Relaxed structures from a DFT study of CH adsorbed on Co(0001)

They can include metastable forms and reference structures, such as a clean host or a free molecule. Learned potentials proposed many of the starting structures, and made any amorphous part.

A slab (CCo64H, net moment 102.6 μB), relaxed in rev-vdW-DF2 with the first 32 atoms held:
66
Lattice="9.913 0 0 -4.9565 8.5849 0 0 0 22.5" pbc="T T F"
Co 0 1.431 6
Co 2.478 1.431 6
Co 4.957 1.431 6
Co 7.435 1.431 6
Co -1.239 3.577 6
Co 1.239 3.577 6
Co 3.717 3.577 6
Co 6.196 3.577 6
Co -2.478 5.723 6
Co 0 5.723 6
Co 2.478 5.723 6
Co 4.957 5.723 6
Co -3.717 7.87 6
Co -1.239 7.87 6
Co 1.239 7.87 6
Co 3.717 7.87 6
Co 1.239 0.715 8.001
Co 3.717 0.715 8.001
Co 6.196 0.715 8.001
Co 8.674 0.715 8.001
Co 0 2.862 8.001
Co 2.478 2.862 8.001
Co 4.957 2.862 8.001
Co 7.435 2.862 8.001
Co -1.239 5.008 8.001
Co 1.239 5.008 8.001
Co 3.717 5.008 8.001
Co 6.196 5.008 8.001
Co -2.478 7.154 8.001
Co 0 7.154 8.001
Co 2.478 7.154 8.001
Co 4.957 7.154 8.001
Co 0.005 1.428 10.039
Co 2.484 1.424 10.046
Co 4.963 1.428 10.039
Co 7.441 1.425 10.037
Co -1.231 3.575 10.037
Co 1.253 3.571 10.039
Co 3.716 3.572 10.04
Co 6.2 3.575 10.037
Co -2.473 5.719 10.039
Co 0.007 5.728 10.041
Co 2.484 5.72 10.039
Co 4.96 5.727 10.04
Co -3.709 7.868 10.046
Co -1.236 7.868 10.047
Co 1.238 7.861 10.041
Co 3.729 7.86 10.039
Co 1.237 0.716 11.984
Co 3.728 0.716 11.984
Co 6.202 0.709 11.978
Co 8.675 0.709 11.975
Co 2.482 2.839 11.985
Co 0.006 2.863 11.975
Co 4.958 2.865 11.977
Co 7.439 2.859 11.977
Co -1.23 5.006 11.978
Co 1.205 4.98 12.031
Co 3.755 4.986 12.031
Co 6.194 5.005 11.977
Co -2.474 7.145 11.985
Co -0.013 7.162 11.987
Co 2.485 7.198 12.032
Co 4.978 7.162 11.985
C 2.476 5.724 13.166
H 2.468 5.729 14.269

A slab (CCo64H, net moment 102.8 μB), relaxed in rev-vdW-DF2 with the first 32 atoms held:
66
Lattice="9.913 0 0 -4.9565 8.5849 0 0 0 22.5" pbc="T T F"
Co 0 1.431 6
Co 2.478 1.431 6
Co 4.957 1.431 6
Co 7.435 1.431 6
Co -1.239 3.577 6
Co 1.239 3.577 6
Co 3.717 3.577 6
Co 6.196 3.577 6
Co -2.478 5.723 6
Co 0 5.723 6
Co 2.478 5.723 6
Co 4.957 5.723 6
Co -3.717 7.87 6
Co -1.239 7.87 6
Co 1.239 7.87 6
Co 3.717 7.87 6
Co 1.239 0.715 8.001
Co 3.717 0.715 8.001
Co 6.196 0.715 8.001
Co 8.674 0.715 8.001
Co 0 2.862 8.001
Co 2.478 2.862 8.001
Co 4.957 2.862 8.001
Co 7.435 2.862 8.001
Co -1.239 5.008 8.001
Co 1.239 5.008 8.001
Co 3.717 5.008 8.001
Co 6.196 5.008 8.001
Co -2.478 7.154 8.001
Co 0 7.154 8.001
Co 2.478 7.154 8.001
Co 4.957 7.154 8.001
Co 0.006 1.427 10.043
Co 2.484 1.427 10.045
Co 4.961 1.429 10.032
Co 7.441 1.428 10.032
Co -1.234 3.573 10.032
Co 1.246 3.568 10.019
Co 3.724 3.573 10.033
Co 6.202 3.574 10.038
Co -2.474 5.72 10.032
Co 4.963 5.72 10.033
Co -3.712 7.867 10.045
Co -1.238 7.869 10.02
Co 3.729 7.869 10.019
Co 0.006 5.722 10.055
Co 2.483 5.721 10.056
Co 1.243 7.865 10.055
Co 1.244 0.713 11.986
Co 3.729 0.705 11.975
Co 6.199 0.729 11.98
Co 8.671 0.705 11.972
Co 0.008 2.87 11.972
Co 2.478 2.87 11.975
Co 4.958 2.859 11.973
Co 7.44 2.859 11.973
Co -1.249 4.998 11.98
Co 3.733 4.999 11.981
Co 6.199 5.008 11.973
Co -2.463 7.15 11.975
Co 4.949 7.15 11.975
Co 1.239 4.999 12.058
Co 0.002 7.153 12.06
Co 2.486 7.159 12.058
C 1.249 6.433 13.25
H 1.261 6.426 14.351
